Relaxed structures: Im-3m Na(100) on Fm-3m YP(100)

8 cells of Na(100) on 9 of YP(100), with [011] along [011]; the film is strained by +1.7% and +1.7% in the plane and −1.6% along its normal. The learned potential PET-MAD placed the film on the substrate, for up to three pairs of terminations. DFT then relaxed up to 6 Å on each side of the interface, with the rest of the substrate held and the rest of the film rigid, and the same atoms of each slab alone.

The interface (Na48P45Y45), relaxed in r2SCAN+rVV10:
138
Lattice="12.027 0 0 0 12.027 0 0 0 38.4" pbc="T T F"
P 2.005 2.008 7.099
P 6.014 2.008 7.099
P 10.023 2.008 7.099
P 2.005 6.017 7.099
P 6.014 6.017 7.099
P 10.023 6.017 7.099
P 2.005 10.026 7.099
P 6.014 10.026 7.099
P 10.023 10.026 7.099
Y -0.001 0.004 7.218
Y 4.008 0.004 7.218
Y 8.018 0.004 7.218
Y -0.001 4.013 7.218
Y 4.008 4.013 7.218
Y 8.018 4.013 7.218
Y -0.001 8.022 7.218
Y 4.008 8.022 7.218
Y 8.018 8.022 7.218
Y 2.004 2.006 9.945
Y 6.013 2.006 9.945
Y 10.022 2.006 9.945
Y 2.004 6.015 9.945
Y 6.013 6.015 9.945
Y 10.022 6.015 9.945
Y 2.004 10.024 9.945
Y 6.013 10.024 9.945
Y 10.022 10.024 9.945
P 4.006 0.002 9.972
P 8.015 0.002 9.972
P 12.024 0.002 9.972
P 4.006 4.011 9.972
P 8.015 4.011 9.972
P 12.024 4.011 9.972
P 4.006 8.02 9.972
P 8.015 8.02 9.972
P 12.024 8.02 9.972
Y 0 0 12.79
Y 4.009 0 12.79
Y 8.018 0 12.79
P 2.005 2.005 12.79
P 6.013 2.005 12.79
P 10.023 2.005 12.79
Y 0 4.009 12.79
Y 4.009 4.009 12.79
Y 8.018 4.009 12.79
P 2.005 6.013 12.79
P 6.013 6.013 12.79
P 10.023 6.013 12.79
Y 0 8.018 12.79
Y 4.009 8.018 12.79
Y 8.018 8.018 12.79
P 2.005 10.023 12.79
P 6.013 10.023 12.79
P 10.023 10.023 12.79
P 0.002 0 15.644
P 4.01 0.006 15.616
P 8.018 0 15.644
Y 2.007 2.006 15.603
Y 6.012 2.006 15.603
Y 10.024 1.993 15.585
P 0.007 4.008 15.617
P 4.01 4.008 15.64
P 8.012 4.008 15.616
Y 2.007 6.011 15.603
Y 6.012 6.011 15.603
Y 10.024 6.023 15.585
P 0.002 8.017 15.644
P 4.01 8.011 15.617
P 8.018 8.017 15.644
Y 1.995 10.022 15.585
Y 6.025 10.021 15.586
Y 10.024 10.022 15.614
Y 8.044 4.008 18.292
Y 12.004 4.008 18.295
Y 4.009 8.041 18.294
Y 4.01 12.001 18.292
Y 0.006 0.004 18.365
Y 8.015 0.003 18.365
Y 4.012 4.007 18.354
Y 0.006 8.012 18.366
Y 8.015 8.012 18.365
P 10.024 2.006 18.481
P 10.024 6.009 18.48
P 2.009 10.021 18.48
P 6.012 10.021 18.481
P 2.013 2.009 18.669
P 6.01 2.009 18.668
P 2.013 6.005 18.67
P 6.01 6.006 18.668
P 10.024 10.021 18.671
Na 4.03 1.558 21.208
Na 10.025 1.626 21.223
Na 1.593 4.003 21.197
Na 6.468 3.97 21.211
Na 4.064 6.435 21.201
Na 10.029 6.365 21.223
Na 1.657 10.023 21.223
Na 6.392 10.015 21.224
Na 10.036 10.009 21.892
Na 1.028 1.01 23.188
Na 7.021 0.99 23.214
Na 1.044 6.992 23.171
Na 7.029 6.987 23.201
Na 10.051 3.993 23.536
Na 4.029 10.004 23.538
Na 4.028 3.997 23.75
Na 10.046 0.773 25.205
Na 10.055 7.213 25.199
Na 0.809 10.008 25.195
Na 7.25 10 25.209
Na 4.021 0.927 25.415
Na 0.966 4.001 25.417
Na 7.099 3.992 25.414
Na 4.027 7.059 25.417
Na 1.024 0.986 27.621
Na 7.038 0.986 27.621
Na 4.031 3.993 27.621
Na 10.044 3.993 27.621
Na 1.024 7 27.621
Na 7.038 7 27.621
Na 4.031 10.007 27.621
Na 10.044 10.007 27.621
Na 4.019 0.972 29.668
Na 10.033 0.972 29.668
Na 1.012 3.978 29.668
Na 7.026 3.978 29.668
Na 4.019 6.985 29.668
Na 10.033 6.985 29.668
Na 1.012 9.992 29.668
Na 7.026 9.992 29.668
Na 1.012 0.976 31.723
Na 7.026 0.976 31.723
Na 4.019 3.982 31.723
Na 10.033 3.982 31.723
Na 1.012 6.989 31.723
Na 7.026 6.989 31.723
Na 4.019 9.996 31.723
Na 10.033 9.996 31.723

The strained slab of Im-3m Na(100) alone (Na48), relaxed in r2SCAN+rVV10:
48
Lattice="12.027 0 0 0 12.027 0 0 0 24" pbc="T T F"
Na 4.034 0.984 6.67
Na 10.053 0.978 6.668
Na 1.032 3.995 6.672
Na 7.04 3.991 6.667
Na 4.035 7 6.669
Na 10.047 6.992 6.667
Na 1.023 10.005 6.669
Na 7.039 10.003 6.67
Na 1.029 0.984 8.793
Na 7.044 0.988 8.791
Na 4.037 3.995 8.797
Na 10.049 3.988 8.792
Na 1.027 7.001 8.799
Na 7.04 6.996 8.794
Na 4.027 10.004 8.794
Na 10.047 9.998 8.794
Na 4.035 0.982 10.887
Na 10.049 0.979 10.887
Na 1.028 3.99 10.887
Na 7.041 3.99 10.889
Na 4.032 6.998 10.889
Na 10.044 6.995 10.892
Na 1.026 10.004 10.891
Na 7.036 10.004 10.884
Na 1.027 0.983 13.029
Na 7.041 0.983 13.029
Na 4.034 3.99 13.029
Na 10.047 3.99 13.029
Na 1.027 6.997 13.029
Na 7.041 6.997 13.029
Na 4.034 10.004 13.029
Na 10.047 10.004 13.029
Na 4.022 0.969 15.076
Na 10.036 0.969 15.076
Na 1.015 3.975 15.076
Na 7.029 3.975 15.076
Na 4.022 6.982 15.076
Na 10.036 6.982 15.076
Na 1.015 9.989 15.076
Na 7.029 9.989 15.076
Na 1.016 0.973 17.132
Na 7.029 0.973 17.132
Na 4.022 3.979 17.132
Na 10.036 3.979 17.132
Na 1.016 6.986 17.132
Na 7.029 6.986 17.132
Na 4.022 9.993 17.132
Na 10.036 9.993 17.132
